Relaxed surfaces of MgHRh4Mn2Hg2 (I4/mmm)

Miller indices refer to the conventional cell with roughly a = 3.1 Å, c = 30.4 Å. A slab's termination, or an adsorbate's site, needn't be the most stable one. Unless it was free, the lattice is the bulk crystal's, which may come from another functional.

A (001) slab (2 H, 4 Hg, 2 Mg, 4 Mn and 8 Rh atoms), relaxed in r2SCAN:
20
Lattice="3.0938 0 0 0 3.0938 0 0 0 42.2978" pbc="T T F"
Hg 1.547 1.547 7.195
Rh 0 0 8.985
Mn 1.547 1.547 10.405
Rh 0 0 11.857
H 0 0 13.559
Mg 1.547 1.547 13.559
Rh 0 0 15.26
Mn 1.547 1.547 16.717
Rh 0 0 18.134
Hg 1.547 1.547 19.944
Hg 0 0 22.354
Rh 1.547 1.547 24.164
Mn 0 0 25.58
Rh 1.547 1.547 27.038
Mg 0 0 28.739
H 1.547 1.547 28.739
Rh 1.547 1.547 30.441
Mn 0 0 31.893
Rh 1.547 1.547 33.313
Hg 0 0 35.103

A (110) slab (10 H, 20 Hg, 10 Mg, 20 Mn and 40 Rh atoms), relaxed in r2SCAN:
100
Lattice="4.3752 0 0 0 30.3817 0 0 0 23.0905" pbc="T T F"
H 2.188 0 6.591
H 0 15.191 6.591
Hg 0 6.197 6.809
Hg 2.188 8.994 6.809
Hg 2.188 21.387 6.809
Hg 0 24.185 6.809
Mg 0 0 7.058
Mg 2.188 15.191 7.058
Mn 0 3.115 7.197
Mn 2.188 12.076 7.197
Mn 2.188 18.306 7.197
Mn 0 27.267 7.197
Rh 2.188 1.632 7.273
Rh 0 13.559 7.273
Rh 0 16.823 7.273
Rh 2.188 28.75 7.273
Rh 2.188 4.539 7.363
Rh 0 10.652 7.363
Rh 0 19.73 7.363
Rh 2.188 25.843 7.363
Mg 2.188 0 9.342
Hg 2.188 6.48 9.295
Hg 0 8.711 9.295
Mg 0 15.191 9.342
Hg 0 21.67 9.295
Hg 2.188 23.902 9.295
H 0 0 9.378
Rh 0 1.688 9.384
Mn 2.188 3.144 9.406
Rh 0 4.585 9.368
Rh 2.188 10.606 9.368
Mn 0 12.047 9.406
Rh 2.188 13.503 9.384
H 2.188 15.191 9.378
Rh 2.188 16.879 9.384
Mn 0 18.335 9.406
Rh 2.188 19.776 9.368
Rh 0 25.797 9.368
Mn 2.188 27.238 9.406
Rh 0 28.693 9.384
Mg 0 0 11.545
H 2.188 0 11.545
Rh 2.188 1.694 11.545
Mn 0 3.183 11.545
Rh 2.188 4.614 11.545
Hg 0 6.402 11.545
Hg 2.188 8.789 11.545
Rh 0 10.576 11.545
Mn 2.188 12.008 11.545
Rh 0 13.497 11.545
H 0 15.191 11.545
Mg 2.188 15.191 11.545
Rh 0 16.885 11.545
Mn 2.188 18.374 11.545
Rh 0 19.805 11.545
Hg 2.188 21.593 11.545
Hg 0 23.98 11.545
Rh 2.188 25.767 11.545
Mn 0 27.198 11.545
Rh 2.188 28.688 11.545
H 0 0 13.712
Mg 2.188 0 13.748
Rh 0 1.688 13.706
Mn 2.188 3.144 13.685
Rh 0 4.585 13.722
Rh 2.188 10.606 13.722
Mn 0 12.047 13.685
Rh 2.188 13.503 13.706
Mg 0 15.191 13.748
H 2.188 15.191 13.712
Rh 2.188 16.879 13.706
Mn 0 18.335 13.685
Rh 2.188 19.776 13.722
Rh 0 25.797 13.722
Mn 2.188 27.238 13.685
Rh 0 28.693 13.706
Hg 2.188 6.48 13.795
Hg 0 8.711 13.795
Hg 0 21.67 13.795
Hg 2.188 23.902 13.795
Rh 2.188 4.539 15.727
Rh 0 10.652 15.727
Rh 0 19.73 15.727
Rh 2.188 25.843 15.727
Rh 2.188 1.632 15.817
Rh 0 13.559 15.817
Rh 0 16.823 15.817
Rh 2.188 28.75 15.817
Mn 0 3.115 15.893
Mn 2.188 12.076 15.893
Mn 2.188 18.306 15.893
Mn 0 27.267 15.893
Mg 0 0 16.032
Mg 2.188 15.191 16.032
Hg 0 6.197 16.282
Hg 2.188 8.994 16.282
Hg 2.188 21.387 16.282
Hg 0 24.185 16.282
H 2.188 0 16.5
H 0 15.191 16.5

A (113) slab (10 H, 20 Hg, 10 Mg, 20 Mn and 40 Rh atoms), relaxed in r2SCAN with the first 44 atoms held:
100
Lattice="4.3752 0 0 2.1876 31.0825 0 0 0 26.658" pbc="T T F"
Rh 4.375 1.201 11.015
Mn 2.188 11.764 11.059
Mn 2.188 2.622 11.322
Rh 4.375 13.185 11.366
Hg 2.188 23.919 11.447
Rh 4.375 4.008 11.622
Mg 2.188 14.848 11.725
H 4.375 14.848 11.725
Rh 4.375 25.689 11.829
Hg 2.188 5.778 12.004
Rh 4.375 16.511 12.084
Mn 2.188 27.075 12.128
Mn 2.188 17.933 12.391
Rh 4.375 28.496 12.435
Hg 4.375 8.147 12.516
Rh 4.375 19.318 12.691
Mg 2.188 30.159 12.794
H 4.375 30.159 12.794
Rh 2.188 9.917 12.898
Hg 2.188 21.088 13.073
Rh 2.188 0.739 13.154
Mn 4.375 11.302 13.197
Mn 4.375 2.16 13.461
Rh 2.188 12.724 13.504
Hg 4.375 23.457 13.585
Rh 2.188 3.546 13.76
H 2.188 14.386 13.864
Mg 4.375 14.386 13.864
Rh 2.188 25.227 13.967
Hg 4.375 5.316 14.142
Rh 2.188 16.049 14.223
Mn 4.375 26.613 14.266
Mn 4.375 17.471 14.53
Rh 2.188 28.034 14.574
Hg 2.188 7.685 14.654
Rh 2.188 18.856 14.829
H 2.188 29.697 14.933
Mg 4.375 29.697 14.933
Rh 4.375 9.455 15.036
Hg 4.375 20.626 15.211
Rh 4.375 0.277 15.292
Mn 2.188 10.84 15.336
Mn 2.188 1.698 15.599
Rh 4.375 12.262 15.643
Hg 2.188 25.206 6.93
Rh 4.375 26.587 7.835
H 2.188 0.133 7.939
Mn 2.188 28.052 7.903
Hg 4.375 9.232 8.09
Rh 4.375 29.481 8.29
Mg 4.375 0.038 8.396
Rh 2.188 1.59 8.936
Rh 2.188 10.752 8.859
Mn 4.375 12.212 8.943
H 2.188 15.42 9.018
Mn 4.375 3.059 9.176
Hg 4.375 6.099 9.222
Rh 2.188 13.675 9.33
Hg 4.375 24.246 9.289
Mg 4.375 15.319 9.465
Rh 2.188 4.429 9.62
Rh 2.188 26.163 9.744
Rh 2.188 16.878 10.012
Mn 4.375 27.571 10.062
Mn 4.375 18.357 10.248
Hg 4.375 21.402 10.248
Hg 2.188 8.38 10.304
Rh 2.188 28.985 10.328
Mg 4.375 30.651 10.648
Rh 2.188 19.723 10.684
H 2.188 30.631 10.685
Rh 4.375 10.359 10.814
Rh 4.375 3.104 15.844
Mg 2.188 13.895 16.011
H 4.375 13.915 15.972
Rh 4.375 24.822 15.974
Rh 4.375 15.561 16.33
Hg 2.188 5.083 16.355
Hg 2.188 23.144 16.412
Mn 2.188 26.188 16.41
Mn 2.188 16.975 16.596
Rh 4.375 27.667 16.646
Rh 4.375 18.383 16.915
Rh 2.188 9.034 17.038
Mg 2.188 29.226 17.192
Rh 4.375 30.87 17.329
Hg 4.375 7.364 17.435
Hg 2.188 20.299 17.37
Mn 4.375 10.403 17.482
H 4.375 29.125 17.639
Mn 4.375 1.25 17.715
Rh 2.188 11.872 17.722
Rh 2.188 2.71 17.8
Mg 4.375 13.424 18.262
Rh 2.188 15.065 18.368
Hg 4.375 4.229 18.57
H 2.188 13.33 18.718
Mn 4.375 16.493 18.755
Rh 2.188 17.959 18.824
Hg 4.375 19.339 19.729

A (112) slab (10 H, 20 Hg, 10 Mg, 20 Mn and 40 Rh atoms), relaxed in r2SCAN with the first 36 atoms held:
100
Lattice="4.3752 0 0 0 30.6951 0 0 0 24.8209" pbc="T T F"
Rh 0 1.372 10.488
Rh 0 16.72 10.488
Mn 2.188 2.811 10.695
Mn 2.188 18.159 10.695
Rh 0 4.214 10.897
Rh 0 19.562 10.897
Hg 2.188 6.006 11.155
Hg 2.188 21.354 11.155
Hg 0 8.406 11.501
Hg 0 23.753 11.501
Rh 2.188 10.198 11.759
Rh 2.188 25.545 11.759
Mn 0 11.601 11.961
Mn 0 26.948 11.961
Rh 2.188 13.04 12.168
Rh 2.188 28.388 12.168
Mg 0 14.724 12.41
H 2.188 14.724 12.41
Mg 0 30.072 12.41
H 2.188 30.072 12.41
Rh 2.188 1.06 12.653
Rh 2.188 16.408 12.653
Mn 0 2.499 12.86
Mn 0 17.847 12.86
Rh 2.188 3.903 13.062
Rh 2.188 19.25 13.062
Hg 0 5.695 13.32
Hg 0 21.042 13.32
Hg 2.188 8.094 13.666
Hg 2.188 23.441 13.666
Rh 0 9.886 13.924
Rh 0 25.233 13.924
Mn 2.188 11.289 14.126
Mn 2.188 26.637 14.126
Rh 0 12.728 14.333
Rh 0 28.076 14.333
Hg 0 9.214 7.02
Hg 0 24.561 7.02
H 2.188 0.068 7.517
H 2.188 15.415 7.517
Rh 2.188 10.768 7.734
Mn 0 12.228 7.675
Rh 2.188 26.115 7.734
Mn 0 27.575 7.675
Mg 0 0.009 7.956
Rh 2.188 13.697 7.957
Mg 0 15.357 7.956
Rh 2.188 29.045 7.957
Rh 2.188 1.604 8.388
Hg 0 6.131 8.364
Rh 2.188 16.952 8.388
Hg 0 21.478 8.364
Mn 0 3.091 8.522
Mn 0 18.439 8.522
Rh 2.188 4.491 8.871
Rh 2.188 19.839 8.871
Hg 2.188 8.472 9.285
Hg 2.188 23.819 9.285
Rh 0 10.509 9.659
Rh 0 25.857 9.659
Mn 2.188 11.941 9.866
Mn 2.188 27.289 9.866
Rh 0 13.376 10.021
Rh 0 28.724 10.021
Mg 2.188 15.052 10.228
Mg 2.188 30.4 10.228
H 0 15.045 10.266
H 0 30.393 10.266
H 0 14.402 14.555
Mg 2.188 14.396 14.593
Mg 2.188 29.743 14.593
H 0 29.75 14.555
Rh 0 0.724 14.8
Rh 0 16.072 14.8
Mn 2.188 2.159 14.955
Mn 2.188 17.507 14.955
Rh 0 3.591 15.162
Rh 0 18.938 15.162
Hg 2.188 5.629 15.536
Hg 2.188 20.976 15.536
Rh 2.188 9.609 15.95
Rh 2.188 24.957 15.95
Mn 0 11.009 16.298
Mn 0 26.357 16.298
Rh 2.188 12.496 16.433
Rh 2.188 27.843 16.433
Hg 0 7.97 16.457
Hg 0 23.317 16.457
Rh 2.188 0.403 16.864
Mg 0 14.091 16.865
Rh 2.188 15.75 16.864
Mg 0 29.439 16.865
Mn 0 1.873 17.146
Rh 2.188 3.333 17.087
Mn 0 17.22 17.146
Rh 2.188 18.68 17.087
H 2.188 14.032 17.304
H 2.188 29.38 17.304
Hg 0 4.887 17.801
Hg 0 20.234 17.801

A (111) slab (10 H, 20 Hg, 10 Mg, 20 Mn and 40 Rh atoms), relaxed in r2SCAN with the first 38 atoms held:
100
Lattice="4.3752 0 0 2.1876 30.4604 0 0 0 25.0758" pbc="T T F"
Rh 2.188 25.428 10.573
Mn 4.375 26.842 10.675
Rh 2.188 28.292 10.779
H 2.188 29.989 10.901
Mg 4.375 29.989 10.901
Rh 4.375 1.226 11.024
Mn 2.188 2.676 11.128
Rh 4.375 4.09 11.23
Hg 2.188 5.896 11.36
Hg 4.375 8.313 11.534
Rh 2.188 10.119 11.664
Mn 4.375 11.533 11.766
Rh 2.188 12.983 11.87
H 2.188 14.68 11.992
Mg 4.375 14.68 11.992
Rh 2.188 16.377 12.115
Mn 4.375 17.827 12.219
Rh 2.188 19.241 12.321
Hg 4.375 21.047 12.451
Hg 2.188 23.465 12.625
Rh 4.375 25.271 12.755
Mn 2.188 26.685 12.857
Rh 4.375 28.135 12.961
Mg 2.188 29.832 13.083
H 4.375 29.832 13.083
Rh 2.188 1.068 13.206
Mn 4.375 2.519 13.31
Rh 2.188 3.933 13.412
Hg 4.375 5.739 13.542
Hg 2.188 8.156 13.716
Rh 4.375 9.962 13.846
Mn 2.188 11.376 13.948
Rh 4.375 12.826 14.052
Mg 2.188 14.523 14.174
H 4.375 14.523 14.174
Rh 4.375 16.22 14.297
Mn 2.188 17.67 14.401
Rh 4.375 19.084 14.503
Hg 4.375 8.8 7
H 2.188 15.019 7.066
Mn 4.375 11.848 7.444
Mg 4.375 14.989 7.51
Rh 2.188 10.398 7.603
Rh 2.188 13.335 7.624
Hg 4.375 21.211 7.73
Rh 2.188 16.61 7.841
Mn 4.375 18.101 7.874
Hg 2.188 23.96 7.916
H 4.375 30.191 8.132
Rh 2.188 19.509 8.152
Mn 2.188 27.028 8.493
Hg 4.375 5.823 8.569
Rh 4.375 25.586 8.558
Mg 2.188 30.156 8.598
Rh 4.375 28.514 8.688
Rh 2.188 1.309 8.923
Mn 4.375 2.803 8.941
Rh 2.188 4.225 9.189
Hg 2.188 8.221 9.316
Rh 4.375 10.278 9.549
Mn 2.188 11.716 9.65
Rh 4.375 13.156 9.705
Mg 2.188 14.84 9.796
H 4.375 14.836 9.844
Rh 4.375 16.516 9.948
Mn 2.188 17.961 10.075
Rh 4.375 19.397 10.155
Hg 2.188 21.294 10.232
Hg 4.375 23.543 10.388
Hg 2.188 20.969 14.688
Hg 4.375 23.218 14.844
Rh 2.188 25.115 14.921
Mn 4.375 26.551 15.001
Rh 2.188 27.996 15.127
H 2.188 29.676 15.233
Mg 4.375 29.672 15.279
Rh 4.375 0.895 15.37
Mn 2.188 2.335 15.426
Rh 4.375 3.774 15.527
Hg 2.188 5.83 15.76
Rh 2.188 9.827 15.887
Mn 4.375 11.249 16.134
Rh 2.188 12.743 16.153
Rh 2.188 15.999 16.388
Hg 4.375 8.228 16.506
Mg 4.375 14.356 16.478
Rh 2.188 18.927 16.518
Mn 4.375 17.485 16.582
H 2.188 14.321 16.944
Rh 4.375 25.003 16.924
Hg 4.375 20.553 17.16
Mn 2.188 26.41 17.202
Rh 4.375 27.902 17.235
Hg 2.188 23.3 17.345
Rh 2.188 0.716 17.451
Rh 2.188 3.653 17.473
Mn 4.375 2.203 17.631
Mg 2.188 29.523 17.566
H 4.375 29.493 18.01
Hg 4.375 5.251 18.077

A (103) slab (8 H, 16 Hg, 8 Mg, 16 Mn and 32 Rh atoms), relaxed in r2SCAN with the first 36 atoms held:
80
Lattice="3.0938 0 0 0 31.7678 0 0 0 26.9536" pbc="T T F"
Rh 0 14.709 10.968
Rh 1.547 30.593 10.968
Hg 1.547 9.779 11.079
Hg 0 25.663 11.079
H 1.547 0.452 11.465
H 0 16.336 11.465
Hg 0 7.009 11.85
Hg 1.547 22.893 11.85
Rh 1.547 2.079 11.962
Mn 1.547 12.866 12.022
Rh 0 17.963 11.962
Mn 0 28.75 12.022
Rh 1.547 4.825 12.801
Rh 0 20.709 12.801
Mg 0 0 12.944
Mg 1.547 15.884 12.944
Rh 0 11.059 13.088
Rh 1.547 26.942 13.088
Mn 0 3.018 13.866
Rh 0 13.805 13.927
Mn 1.547 18.902 13.866
Rh 1.547 29.689 13.927
Hg 1.547 8.875 14.038
Hg 0 24.759 14.038
H 0 15.432 14.424
H 1.547 31.316 14.424
Hg 0 6.105 14.809
Hg 1.547 21.989 14.809
Rh 1.547 1.175 14.921
Rh 0 17.059 14.921
Mn 1.547 11.962 14.981
Mn 0 27.846 14.981
Rh 1.547 3.921 15.76
Rh 0 19.805 15.76
Mg 1.547 14.98 15.903
Mg 0 30.864 15.903
Rh 0 12.76 7.559
Rh 1.547 28.644 7.559
Hg 1.547 10.449 8.051
Hg 0 26.333 8.051
Rh 0 15.483 8.167
Rh 1.547 31.367 8.167
H 1.547 1.373 8.406
H 0 17.257 8.406
Hg 0 7.486 8.507
Hg 1.547 23.37 8.507
Rh 1.547 2.991 9.157
Mn 1.547 13.769 9.169
Rh 0 18.875 9.157
Mn 0 29.653 9.169
Mg 0 0.948 9.881
Mg 1.547 16.832 9.881
Rh 1.547 5.636 9.964
Rh 0 21.52 9.964
Rh 0 11.935 10.136
Rh 1.547 27.819 10.136
Mn 0 3.894 10.942
Mn 1.547 19.778 10.942
Rh 0 10.1 16.076
Rh 1.547 25.984 16.076
Mn 0 2.102 16.795
Mn 1.547 17.986 16.795
Rh 0 12.92 16.949
Rh 1.547 28.804 16.949
Hg 1.547 8.076 17.326
H 0 14.579 17.273
Hg 0 23.96 17.326
H 1.547 30.462 17.273
Rh 1.547 0.249 17.934
Hg 0 5.359 17.855
Mn 1.547 11.072 17.872
Rh 0 16.132 17.934
Hg 1.547 21.243 17.855
Mn 0 26.955 17.872
Rh 1.547 3.11 18.541
Rh 0 18.994 18.541
Mg 1.547 14.107 18.836
Mg 0 29.991 18.836
Mn 0 1.388 19.661
Mn 1.547 17.272 19.661

A (102) slab (8 H, 16 Hg, 8 Mg, 16 Mn and 32 Rh atoms, net moment 0.2 μB), relaxed in r2SCAN with the first 31 atoms held:
80
Lattice="3.0938 0 0 0 31.0054 0 0 0 27.1368" pbc="T T F"
Hg 0 5.02 11.234
Mg 1.547 13.959 11.475
H 1.547 29.462 11.475
Hg 0 22.898 11.717
Rh 1.547 0.124 11.815
Rh 0 9.17 12.079
Mn 1.547 17.051 12.105
Rh 1.547 2.937 12.388
Mn 0 26.061 12.362
Rh 0 11.983 12.652
Hg 1.547 20.214 12.749
H 0 13.651 12.991
Mg 0 29.153 12.991
Hg 1.547 7.087 13.233
Rh 0 15.318 13.331
Mn 0 1.24 13.621
Rh 1.547 24.364 13.594
Mn 1.547 10.25 13.877
Rh 0 18.131 13.904
Rh 1.547 27.177 14.167
Hg 0 4.403 14.265
Mg 1.547 13.342 14.507
H 1.547 28.844 14.507
Hg 0 22.281 14.749
Rh 1.547 30.512 14.846
Rh 0 8.552 15.11
Mn 1.547 16.434 15.137
Rh 1.547 2.32 15.42
Mn 0 25.444 15.393
Rh 0 11.366 15.683
Hg 1.547 19.597 15.781
Hg 1.547 8.181 7.265
Hg 0 4.975 7.75
Mn 1.547 11.357 7.917
Rh 1.547 25.543 7.935
Rh 1.547 28.302 8.283
H 1.547 30.09 8.339
Mg 1.547 14.54 8.473
Hg 0 23.301 8.61
Rh 1.547 0.762 8.939
Rh 0 9.671 9.082
Mn 1.547 17.654 9.144
Hg 1.547 20.682 9.381
Rh 1.547 3.456 9.505
Mn 0 26.701 9.454
Rh 0 12.607 9.569
Mg 0 29.803 9.854
H 0 14.222 10.073
Rh 0 15.905 10.238
Hg 1.547 7.578 10.261
Mn 0 1.822 10.636
Rh 1.547 24.963 10.582
Mn 1.547 10.855 10.848
Rh 0 18.805 10.835
Rh 1.547 27.81 11.169
Mg 0 28.538 15.994
H 0 13.012 16.074
Rh 0 14.682 16.328
Hg 1.547 6.371 16.444
Mn 0 0.601 16.626
Rh 1.547 23.684 16.661
Mn 1.547 9.707 16.835
Rh 0 17.534 16.91
Rh 1.547 26.578 17.251
Hg 0 3.877 17.436
H 1.547 28.26 17.377
Mg 1.547 12.727 17.654
Rh 0 8.144 17.91
Rh 1.547 29.855 17.919
Mn 1.547 15.804 18.043
Hg 0 21.812 18.12
Rh 1.547 1.726 18.294
Mn 0 24.833 18.351
Rh 0 10.774 18.543
Hg 1.547 19.202 18.884
Mg 0 27.933 19.008
H 0 12.433 19.191
Rh 0 14.215 19.229
Mn 0 0.114 19.556
Rh 0 16.965 19.564

A (102) slab (8 H, 16 Hg, 8 Mg, 16 Mn and 32 Rh atoms, net moment 0.5 μB), relaxed in r2SCAN with the first 32 atoms held:
80
Lattice="3.0938 0 0 0 31.0054 0 0 0 28.0084" pbc="T T F"
Rh 0 9.787 11.717
Mn 1.547 17.668 11.744
Rh 1.547 3.555 12.027
Mn 0 26.679 12
Rh 0 12.601 12.29
Hg 1.547 20.832 12.388
H 0 14.268 12.63
Mg 0 29.771 12.63
Hg 1.547 7.704 12.872
Rh 0 15.935 12.969
Rh 1.547 24.981 13.233
Mn 0 1.857 13.26
Mn 1.547 10.867 13.516
Rh 0 18.749 13.542
Rh 1.547 27.795 13.806
Hg 0 5.02 13.904
Mg 1.547 13.959 14.146
H 1.547 29.462 14.146
Hg 0 22.898 14.388
Rh 1.547 0.124 14.485
Rh 0 9.17 14.749
Mn 1.547 17.051 14.775
Mn 0 26.061 15.032
Rh 1.547 2.937 15.058
Rh 0 11.983 15.322
Hg 1.547 20.214 15.42
H 0 13.651 15.661
Mg 0 29.153 15.661
Hg 1.547 7.087 15.903
Rh 0 15.318 16.001
Mn 0 1.24 16.291
Rh 1.547 24.364 16.265
Rh 1.547 26.079 7.605
Rh 1.547 28.835 7.926
H 1.547 30.621 7.967
Hg 0 23.836 8.315
Rh 1.547 1.283 8.608
Rh 0 10.408 9.048
Hg 1.547 20.983 8.971
Mn 0 27.241 9.112
Rh 1.547 3.914 9.228
Rh 0 13.141 9.43
H 0 14.924 9.485
Mg 0 30.343 9.489
Hg 1.547 8.19 9.687
Rh 0 16.596 10.072
Mn 0 2.358 10.317
Rh 1.547 25.515 10.266
Mn 1.547 11.52 10.584
Rh 0 19.315 10.617
Hg 0 5.71 10.672
Rh 1.547 28.399 10.807
Mg 1.547 14.634 11.009
H 1.547 30.064 11.063
Hg 0 23.415 11.375
Rh 1.547 0.691 11.482
Rh 0 18.16 16.524
Mn 1.547 10.236 16.568
Hg 0 4.501 16.857
Rh 1.547 27.218 16.897
Mg 1.547 13.353 17.145
H 1.547 28.898 17.061
Rh 1.547 30.506 17.578
Hg 0 22.456 17.716
Rh 0 8.5 17.835
Mn 1.547 16.45 17.756
Mn 0 25.47 17.99
Rh 1.547 2.424 18.054
Rh 0 11.414 18.406
H 0 13.099 18.544
Hg 1.547 19.786 18.51
Mg 0 28.576 18.668
Rh 0 14.708 19.059
Mn 0 0.756 19.237
Hg 1.547 6.691 19.38
Rh 0 17.615 19.397
Mn 1.547 9.677 19.514
Hg 0 3.943 19.846
Mg 1.547 12.788 20.159
Mn 1.547 16.004 20.672

A (103) slab (8 H, 16 Hg, 8 Mg, 16 Mn and 32 Rh atoms), relaxed in r2SCAN with the first 34 atoms held:
80
Lattice="3.0938 0 0 0 31.7678 0 0 0 26.1751" pbc="T T F"
Mn 0 0.306 11.051
Rh 0 11.093 11.111
Mn 1.547 16.19 11.051
Rh 1.547 26.977 11.111
Hg 1.547 6.163 11.223
Hg 0 22.047 11.223
H 0 12.72 11.608
H 1.547 28.604 11.608
Hg 0 3.393 11.994
Hg 1.547 19.277 11.994
Rh 0 14.347 12.105
Rh 1.547 30.231 12.105
Mn 1.547 9.251 12.166
Mn 0 25.135 12.166
Rh 1.547 1.21 12.944
Rh 0 17.094 12.944
Mg 1.547 12.268 13.088
Mg 0 28.152 13.088
Rh 0 7.443 13.231
Rh 1.547 23.327 13.231
Mn 1.547 15.286 14.009
Mn 0 31.17 14.009
Rh 0 10.189 14.07
Rh 1.547 26.073 14.07
Hg 1.547 5.26 14.181
Hg 0 21.143 14.181
H 0 11.816 14.567
H 1.547 27.7 14.567
Hg 0 2.489 14.953
Hg 1.547 18.373 14.953
Mn 1.547 8.347 15.124
Rh 0 13.443 15.064
Mn 0 24.231 15.124
Rh 1.547 29.327 15.064
Mg 1.547 13.979 7.246
Rh 0 9.205 7.646
Rh 1.547 24.998 7.698
Mn 0 1.11 8.225
Hg 1.547 6.915 8.169
Rh 0 11.923 8.164
Mn 1.547 17.029 8.175
Hg 0 22.708 8.167
Rh 1.547 27.711 8.288
H 1.547 29.471 8.498
Hg 0 4.182 8.695
H 0 13.518 8.749
Hg 1.547 20.04 8.668
Rh 0 15.19 9.106
Rh 1.547 31.074 9.21
Mn 1.547 10.155 9.293
Mn 0 26.016 9.313
Rh 0 18.052 9.949
Rh 1.547 2.172 9.967
Mg 0 29.041 10.02
Mg 1.547 13.136 10.129
Rh 0 8.327 10.292
Rh 1.547 24.199 10.29
Rh 1.547 0.326 15.883
Rh 0 16.222 15.885
Mg 0 27.284 16.046
Rh 0 6.481 16.208
Mg 1.547 11.38 16.155
Rh 1.547 22.368 16.226
Mn 1.547 14.405 16.862
Mn 0 30.265 16.882
Rh 0 9.346 16.965
Rh 1.547 25.23 17.069
H 1.547 26.902 17.426
Hg 1.547 4.471 17.48
Hg 0 20.38 17.508
H 0 10.95 17.677
Mn 1.547 7.543 17.95
Rh 0 12.71 17.888
Hg 0 1.738 18.006
Hg 1.547 17.713 18.008
Mn 0 23.391 18
Rh 1.547 28.498 18.011
Rh 0 15.423 18.477
Rh 1.547 31.215 18.529
Mg 0 26.442 18.929

A (101) slab (8 H, 16 Hg, 8 Mg, 16 Mn and 32 Rh atoms), relaxed in r2SCAN with the first 30 atoms held:
80
Lattice="3.0938 0 0 0 30.5388 0 0 0 27.5779" pbc="T T F"
Hg 1.547 8.292 11.603
Hg 0 23.561 11.603
Mn 1.547 11.504 11.93
Mn 0 26.773 11.93
Mg 1.547 14.643 12.25
Mg 0 29.912 12.25
Mn 0 2.512 12.57
Mn 1.547 17.782 12.57
Hg 0 5.724 12.897
Hg 1.547 20.993 12.897
Rh 0 9.936 13.326
Rh 1.547 25.206 13.326
Rh 0 12.793 13.617
Rh 1.547 28.063 13.617
H 0 14.486 13.789
H 1.547 29.755 13.789
Rh 1.547 0.909 13.961
Rh 0 16.178 13.961
Rh 1.547 3.766 14.252
Rh 0 19.035 14.252
Hg 1.547 7.979 14.681
Hg 0 23.248 14.681
Mn 1.547 11.19 15.008
Mn 0 26.46 15.008
Mg 1.547 14.329 15.328
Mg 0 29.599 15.328
Mn 0 2.199 15.648
Mn 1.547 17.468 15.648
Hg 0 5.41 15.975
Hg 1.547 20.68 15.975
H 1.547 30.322 7.487
Rh 1.547 25.786 7.574
Rh 1.547 28.552 7.634
Rh 1.547 1.49 7.981
Rh 1.547 4.161 8.347
Hg 1.547 8.718 8.478
Hg 0 23.635 8.474
Mn 1.547 11.804 8.919
Mn 0 27.092 8.973
Mg 0 30.184 9.06
Mg 1.547 14.961 9.204
Hg 1.547 21.124 9.494
Mn 0 2.714 9.58
Hg 0 6.099 9.578
Mn 1.547 18.105 9.56
Rh 0 10.24 10.235
Rh 1.547 25.494 10.276
Rh 0 13.147 10.487
Rh 1.547 28.38 10.57
H 1.547 30.06 10.656
H 0 14.793 10.847
Rh 0 16.477 10.827
Rh 1.547 1.183 10.914
Rh 1.547 4.093 11.134
Rh 0 19.409 11.134
Rh 0 9.609 16.444
Rh 1.547 24.832 16.444
Rh 0 12.519 16.664
H 1.547 29.448 16.731
Rh 1.547 27.764 16.751
H 0 14.181 16.922
Rh 0 15.861 17.008
Rh 1.547 0.555 17.091
Rh 1.547 3.462 17.343
Rh 0 18.747 17.302
Hg 1.547 7.604 18
Mn 1.547 10.989 17.998
Mn 0 26.137 18.018
Hg 0 23.117 18.084
Mg 0 29.281 18.373
Mg 1.547 14.057 18.518
Mn 1.547 17.15 18.605
Mn 0 1.898 18.659
Hg 0 4.985 19.1
Hg 1.547 20.607 19.104
Rh 0 9.542 19.231
Rh 0 12.212 19.597
Rh 0 15.689 19.943
Rh 0 18.455 20.004
H 0 13.92 20.091

A (104) slab (8 H, 16 Hg, 8 Mg, 16 Mn and 32 Rh atoms), relaxed in r2SCAN with the first 38 atoms held:
80
Lattice="3.0938 0 0 0 32.8053 0 0 0 28.7161" pbc="T T F"
Mg 1.547 14.652 11.76
H 1.547 31.055 11.76
Mn 0 27.549 12.003
Rh 0 19.471 12.053
Hg 1.547 7.573 12.217
Rh 1.547 32.63 12.402
Rh 0 12.493 12.551
Hg 0 4.745 12.736
Rh 1.547 25.653 12.9
Mn 1.547 17.574 12.95
H 0 14.069 13.193
Mg 0 30.471 13.193
Mn 1.547 10.563 13.435
Rh 1.547 2.485 13.485
Hg 0 23.392 13.65
Rh 0 15.644 13.835
Rh 1.547 28.312 13.984
Hg 1.547 20.564 14.168
Rh 0 8.666 14.333
Mn 0 0.588 14.383
Mg 1.547 13.485 14.625
H 1.547 29.888 14.625
Rh 0 18.304 14.918
Mn 0 26.382 14.868
Hg 1.547 6.406 15.083
Rh 1.547 31.463 15.267
Rh 0 11.326 15.416
Hg 0 3.578 15.601
Mn 1.547 16.407 15.816
Rh 1.547 24.486 15.766
H 0 12.902 16.058
Mg 0 29.304 16.058
Mn 1.547 9.396 16.3
Rh 1.547 1.317 16.35
Hg 0 22.225 16.515
Rh 0 14.477 16.7
Rh 1.547 27.145 16.849
Hg 1.547 19.397 17.033
Rh 1.547 27.99 7.544
Hg 0 25.694 7.873
Rh 1.547 30.555 8.432
H 1.547 32.298 8.788
Rh 0 10.861 8.977
Hg 1.547 8.517 9.262
Mn 0 28.738 9.281
Hg 0 5.527 9.446
Rh 1.547 1.01 9.698
Rh 0 13.518 9.864
Rh 1.547 26.789 10.057
Mg 0 31.715 10.245
H 0 15.24 10.295
Rh 1.547 3.56 10.733
Mn 1.547 11.711 10.673
Hg 0 24.455 10.768
Hg 1.547 21.472 10.868
Rh 0 16.795 11.134
Rh 1.547 29.486 11.167
Rh 0 9.804 11.471
Mn 0 1.734 11.555
Rh 0 7.434 17.219
Mn 0 32.21 17.216
H 1.547 28.764 17.364
Mg 1.547 12.32 17.46
Rh 0 17.164 17.739
Mn 0 25.225 17.654
Rh 1.547 30.251 18.175
Hg 1.547 5.307 18.283
Rh 0 10.154 18.332
Hg 0 2.546 18.567
Mn 1.547 15.221 18.653
H 0 11.784 18.755
Mg 0 28.147 18.863
Rh 1.547 0.242 19.049
Mn 1.547 8.232 19.093
Rh 0 13.243 19.593
Hg 1.547 18.178 19.94
Mn 0 31.227 20.001
Mg 1.547 11.155 20.303
Rh 0 15.946 20.534
Mn 1.547 14.141 21.457
